Relaxed structures: C2/m Al2O3(100) on P63/mmc YCuO2(11-20)

4 cells of Al2O3(100) on 1 of YCuO2(11-20), with [010] along [1-100]; the film is strained by +5.0% and +1.1% in the plane and −2.7% along its normal. The learned potential PET-MAD placed the film on the substrate, for up to three pairs of terminations. DFT then relaxed up to 6 Å on each side of the interface, with the rest of the substrate held and the rest of the film rigid, and the same atoms of each slab alone.

The interface (64 Al, 22 Cu, 140 O and 22 Y atoms), relaxed in r2SCAN+rVV10:
248
Lattice="6.0948 0 0 0 11.3472 0 0 0 53.76" pbc="T T F"
O 4.213 1.042 6.873
O 4.219 4.618 6.883
Y 6.092 5.678 6.939
O 1.883 6.714 6.875
O 1.874 10.29 6.886
Y 6.092 11.343 6.942
Cu 4.247 2.83 6.979
Cu 1.859 8.502 6.982
Y 3.046 0 8.442
Y 3.046 5.668 8.442
O 0.992 1.038 8.54
O 0.99 4.637 8.54
O 5.099 6.71 8.541
O 5.1 10.308 8.545
Cu 0.941 2.838 8.58
Cu 5.145 8.509 8.585
Y 0 0.001 10.334
O 4.061 1.022 10.288
Cu 4.072 2.836 10.273
O 4.062 4.65 10.291
Y 6.094 5.674 10.333
O 2.033 6.694 10.288
Cu 2.027 8.509 10.272
O 2.033 10.323 10.29
Y 3.047 0 12.051
O 1.016 1.024 12.051
Cu 1.016 2.837 12.051
O 1.016 4.649 12.051
Y 3.047 5.674 12.051
O 5.079 6.698 12.051
Cu 5.079 8.51 12.051
O 5.079 10.323 12.051
Y 0 0 13.81
O 4.063 1.024 13.81
Cu 4.063 2.837 13.81
O 4.063 4.649 13.81
Y 0 5.674 13.81
O 2.032 6.698 13.81
Cu 2.032 8.51 13.81
O 2.032 10.323 13.81
Y 3.047 0 15.57
O 1.016 1.024 15.57
Cu 1.016 2.837 15.57
O 1.016 4.649 15.57
Y 3.047 5.674 15.57
O 5.079 6.698 15.57
Cu 5.079 8.51 15.57
O 5.079 10.323 15.57
Y 0 0 17.329
O 4.063 1.024 17.329
Cu 4.063 2.837 17.329
O 4.063 4.649 17.329
Y 0 5.674 17.329
O 2.032 6.698 17.329
Cu 2.032 8.51 17.329
O 2.032 10.323 17.329
Y 3.047 0 19.089
O 1.016 1.024 19.089
Cu 1.016 2.837 19.089
O 1.016 4.649 19.089
Y 3.047 5.674 19.089
O 5.079 6.698 19.089
Cu 5.079 8.51 19.089
O 5.079 10.323 19.089
O 4.03 4.655 20.841
Y 6.072 5.659 20.812
O 2.065 10.329 20.841
Y 0.024 11.333 20.812
O 4.096 1.023 20.861
Cu 4.067 2.836 20.885
O 2 6.696 20.861
Cu 2.029 8.509 20.886
O 1.051 4.473 22.444
O 5.045 10.146 22.443
Cu 1.005 2.669 22.542
Cu 5.089 8.343 22.542
O 1.003 0.877 22.72
Y 2.983 5.653 22.677
O 5.092 6.551 22.72
Y 3.113 11.327 22.677
O 4.047 4.286 23.928
O 2.05 9.96 23.928
Cu 4.235 2.528 24.076
Cu 1.864 8.202 24.076
Y 5.993 5.148 24.161
Y 0.103 10.821 24.161
O 4.406 0.779 24.581
O 1.691 6.453 24.58
O 6.021 5.288 26.437
O 0.077 10.961 26.437
Al 4.439 0.977 26.48
O 0.044 2.149 26.47
O 2.968 2.233 26.522
Al 1.66 6.65 26.48
O 6.054 7.823 26.471
O 3.131 7.906 26.52
O 3.139 5.427 26.621
O 2.959 11.1 26.621
Al 1.541 1.001 26.802
Al 4.557 6.675 26.802
Al 6.087 3.72 27.346
Al 3.054 3.814 27.345
Al 0.011 9.393 27.346
Al 3.044 9.488 27.344
O 4.58 3.731 28.273
O 1.514 3.763 28.258
O 1.518 9.405 28.273
O 4.584 9.437 28.258
O 4.571 0.966 28.411
O 1.527 6.639 28.411
O 1.493 0.979 28.57
O 4.605 6.652 28.57
Al 3.07 0.932 29.38
Al 6.04 0.933 29.408
Al 0.057 6.606 29.408
Al 3.028 6.605 29.38
Al 1.528 3.867 30.118
Al 4.578 3.874 30.123
O 3.042 5.018 30.141
Al 1.52 9.547 30.123
Al 4.57 9.541 30.118
O 3.056 10.692 30.141
O 0.021 5.021 30.164
O 6.077 10.694 30.164
O 3.058 2.488 30.282
O 6.075 2.494 30.29
O 0.024 8.168 30.29
O 3.04 8.161 30.282
O 1.525 3.698 32.006
O 4.572 3.698 32.006
O 1.525 9.371 32.006
O 4.572 9.371 32.006
O 1.526 1.155 32.153
O 4.573 1.155 32.153
Al 0.002 2.311 32.171
Al 3.05 2.311 32.171
O 1.526 6.828 32.153
O 4.573 6.828 32.153
Al 0.002 7.985 32.171
Al 3.05 7.985 32.171
Al 1.526 5.241 32.922
Al 4.573 5.241 32.922
Al 1.526 10.915 32.922
Al 4.573 10.915 32.922
O 0.002 5.181 33.836
O 3.049 5.181 33.836
O 0.002 10.854 33.836
O 3.049 10.854 33.836
O 0.002 2.45 34.01
O 3.05 2.45 34.01
O 0.002 8.123 34.01
O 3.05 8.123 34.01
Al 1.526 2.39 34.925
Al 4.573 2.39 34.925
Al 1.526 8.063 34.925
Al 4.573 8.063 34.925
O 1.525 0.803 35.693
O 4.573 0.803 35.693
Al 0.001 5.32 35.676
Al 3.048 5.32 35.676
O 1.525 6.476 35.693
O 4.573 6.476 35.693
Al 0.001 10.993 35.676
Al 3.048 10.993 35.676
O 1.527 3.934 35.841
O 4.574 3.934 35.841
O 1.527 9.607 35.841
O 4.574 9.607 35.841
O 0.001 5.139 37.556
O 3.049 5.139 37.556
O 0.001 10.813 37.556
O 3.049 10.813 37.556
O 0.002 2.596 37.703
O 3.05 2.596 37.703
Al 1.526 3.753 37.721
Al 4.573 3.753 37.721
O 0.002 8.27 37.703
O 3.05 8.27 37.703
Al 1.526 9.426 37.721
Al 4.573 9.426 37.721
Al 0.002 1.009 38.472
Al 3.049 1.009 38.472
Al 0.002 6.683 38.472
Al 3.049 6.683 38.472
O 1.526 0.949 39.386
O 4.573 0.949 39.386
O 1.526 6.622 39.386
O 4.573 6.622 39.386
O 1.526 3.891 39.561
O 4.573 3.891 39.561
O 1.526 9.565 39.561
O 4.573 9.565 39.561
Al 0.002 3.831 40.475
Al 3.049 3.831 40.475
Al 0.002 9.505 40.475
Al 3.049 9.505 40.475
Al 1.525 1.088 41.226
Al 4.572 1.088 41.226
O 0.002 2.244 41.243
O 3.049 2.244 41.243
Al 1.525 6.761 41.226
Al 4.572 6.761 41.226
O 0.002 7.918 41.243
O 3.049 7.918 41.243
O 0.003 5.375 41.391
O 3.051 5.375 41.391
O 0.003 11.049 41.391
O 3.051 11.049 41.391
O 1.525 0.912 43.1
O 4.572 0.912 43.1
O 1.525 6.585 43.1
O 4.572 6.585 43.1
O 1.526 4.071 43.225
O 4.574 4.071 43.225
O 1.526 9.745 43.225
O 4.574 9.745 43.225
Al 0.002 5.214 43.295
Al 3.05 5.214 43.295
Al 0.002 10.887 43.295
Al 3.05 10.887 43.295
Al 1.526 2.479 43.96
Al 4.574 2.479 43.96
Al 1.526 8.153 43.96
Al 4.574 8.153 43.96
O 0.003 2.443 44.853
O 3.051 2.443 44.853
O 0.003 8.116 44.853
O 3.051 8.116 44.853
O 0.002 5.328 45.162
O 3.049 5.328 45.162
O 0.002 11.002 45.162
O 3.049 11.002 45.162
Al 1.526 5.307 46.111
Al 4.573 5.307 46.111
Al 1.526 10.981 46.111
Al 4.573 10.981 46.111
Al 0.002 2.462 46.658
Al 3.049 2.462 46.658
Al 0.002 8.135 46.658
Al 3.049 8.135 46.658
O 1.524 1.25 46.902
O 4.572 1.25 46.902
O 1.525 3.682 46.88
O 4.573 3.682 46.88
O 1.524 6.924 46.902
O 4.572 6.924 46.902
O 1.525 9.356 46.88
O 4.573 9.356 46.88

The strained slab of C2/m Al2O3(100) alone (64 Al and 96 O atoms), relaxed in r2SCAN+rVV10:
160
Lattice="6.0948 0 0 0 11.3472 0 0 0 33.6" pbc="T T F"
O 0.002 2.168 6.598
O 3.049 2.168 6.598
O 0.001 5.402 6.622
O 3.049 5.403 6.621
O 0.002 7.842 6.598
O 3.049 7.842 6.598
O 0.001 11.076 6.622
O 3.049 11.076 6.622
Al 1.525 0.954 6.838
Al 4.573 0.954 6.837
Al 1.525 6.627 6.838
Al 4.573 6.627 6.838
Al 0.002 3.78 7.392
Al 3.049 3.781 7.392
Al 0.002 9.454 7.392
Al 3.049 9.454 7.392
O 1.525 3.76 8.34
O 4.573 3.76 8.34
O 1.526 9.433 8.34
O 4.573 9.433 8.34
O 1.526 0.975 8.641
O 4.573 0.974 8.641
O 1.526 6.648 8.641
O 4.573 6.648 8.641
Al 0.002 0.936 9.536
Al 3.049 0.936 9.536
Al 0.002 6.609 9.536
Al 3.049 6.609 9.536
Al 1.526 3.874 10.208
Al 4.573 3.874 10.208
Al 1.525 9.547 10.208
Al 4.573 9.547 10.208
O 0.002 5.017 10.265
O 3.049 5.017 10.264
O 0.002 10.691 10.265
O 3.049 10.691 10.264
O 0.002 2.504 10.393
O 3.049 2.504 10.393
O 0.002 8.177 10.393
O 3.049 8.177 10.393
O 1.526 3.711 12.107
O 4.573 3.711 12.107
O 1.526 9.385 12.107
O 4.573 9.385 12.107
O 1.527 1.168 12.255
O 4.574 1.168 12.255
Al 0.003 2.325 12.273
Al 3.05 2.325 12.273
O 1.527 6.842 12.255
O 4.574 6.842 12.255
Al 0.003 7.998 12.273
Al 3.05 7.998 12.273
Al 1.526 5.255 13.024
Al 4.574 5.255 13.024
Al 1.526 10.929 13.024
Al 4.574 10.929 13.024
O 0.003 5.195 13.938
O 3.05 5.195 13.938
O 0.003 10.868 13.938
O 3.05 10.868 13.938
O 0.003 2.463 14.112
O 3.05 2.463 14.112
O 0.003 8.137 14.112
O 3.05 8.137 14.112
Al 1.526 2.404 15.027
Al 4.574 2.404 15.027
Al 1.526 8.077 15.027
Al 4.574 8.077 15.027
O 1.526 0.816 15.795
O 4.573 0.816 15.795
Al 0.001 5.334 15.777
Al 3.049 5.334 15.777
O 1.526 6.49 15.795
O 4.573 6.49 15.795
Al 0.001 11.007 15.777
Al 3.049 11.007 15.777
O 1.528 3.948 15.943
O 4.575 3.948 15.943
O 1.528 9.621 15.943
O 4.575 9.621 15.943
O 0.002 5.153 17.658
O 3.049 5.153 17.658
O 0.002 10.826 17.658
O 3.049 10.826 17.658
O 0.003 2.61 17.805
O 3.05 2.61 17.805
Al 1.526 3.766 17.823
Al 4.574 3.766 17.823
O 0.003 8.283 17.805
O 3.05 8.283 17.805
Al 1.526 9.44 17.823
Al 4.574 9.44 17.823
Al 0.003 1.023 18.574
Al 3.05 1.023 18.574
Al 0.003 6.697 18.574
Al 3.05 6.697 18.574
O 1.526 0.962 19.488
O 4.574 0.962 19.488
O 1.526 6.636 19.488
O 4.574 6.636 19.488
O 1.526 3.905 19.662
O 4.574 3.905 19.662
O 1.526 9.578 19.662
O 4.574 9.578 19.662
Al 0.003 3.845 20.577
Al 3.05 3.845 20.577
Al 0.003 9.518 20.577
Al 3.05 9.518 20.577
Al 1.525 1.101 21.328
Al 4.573 1.101 21.328
O 0.002 2.258 21.345
O 3.05 2.258 21.345
Al 1.525 6.775 21.328
Al 4.573 6.775 21.328
O 0.002 7.931 21.345
O 3.05 7.931 21.345
O 0.004 5.389 21.493
O 3.051 5.389 21.493
O 0.004 11.063 21.493
O 3.051 11.063 21.493
O 1.526 0.926 23.202
O 4.573 0.926 23.202
O 1.526 6.599 23.202
O 4.573 6.599 23.202
O 1.527 4.085 23.326
O 4.574 4.085 23.326
O 1.527 9.758 23.326
O 4.574 9.758 23.326
Al 0.003 5.228 23.397
Al 3.05 5.228 23.397
Al 0.003 10.901 23.397
Al 3.05 10.901 23.397
Al 1.527 2.493 24.062
Al 4.574 2.493 24.062
Al 1.527 8.167 24.062
Al 4.574 8.167 24.062
O 0.004 2.456 24.955
O 3.051 2.456 24.955
O 0.004 8.13 24.955
O 3.051 8.13 24.955
O 0.002 5.342 25.264
O 3.05 5.342 25.264
O 0.002 11.016 25.264
O 3.05 11.016 25.264
Al 1.526 5.321 26.213
Al 4.574 5.321 26.213
Al 1.526 10.995 26.213
Al 4.574 10.995 26.213
Al 0.003 2.475 26.76
Al 3.05 2.475 26.76
Al 0.003 8.149 26.76
Al 3.05 8.149 26.76
O 1.525 1.264 27.004
O 4.572 1.264 27.004
O 1.526 3.696 26.982
O 4.573 3.696 26.982
O 1.525 6.938 27.004
O 4.572 6.938 27.004
O 1.526 9.37 26.982
O 4.573 9.37 26.982
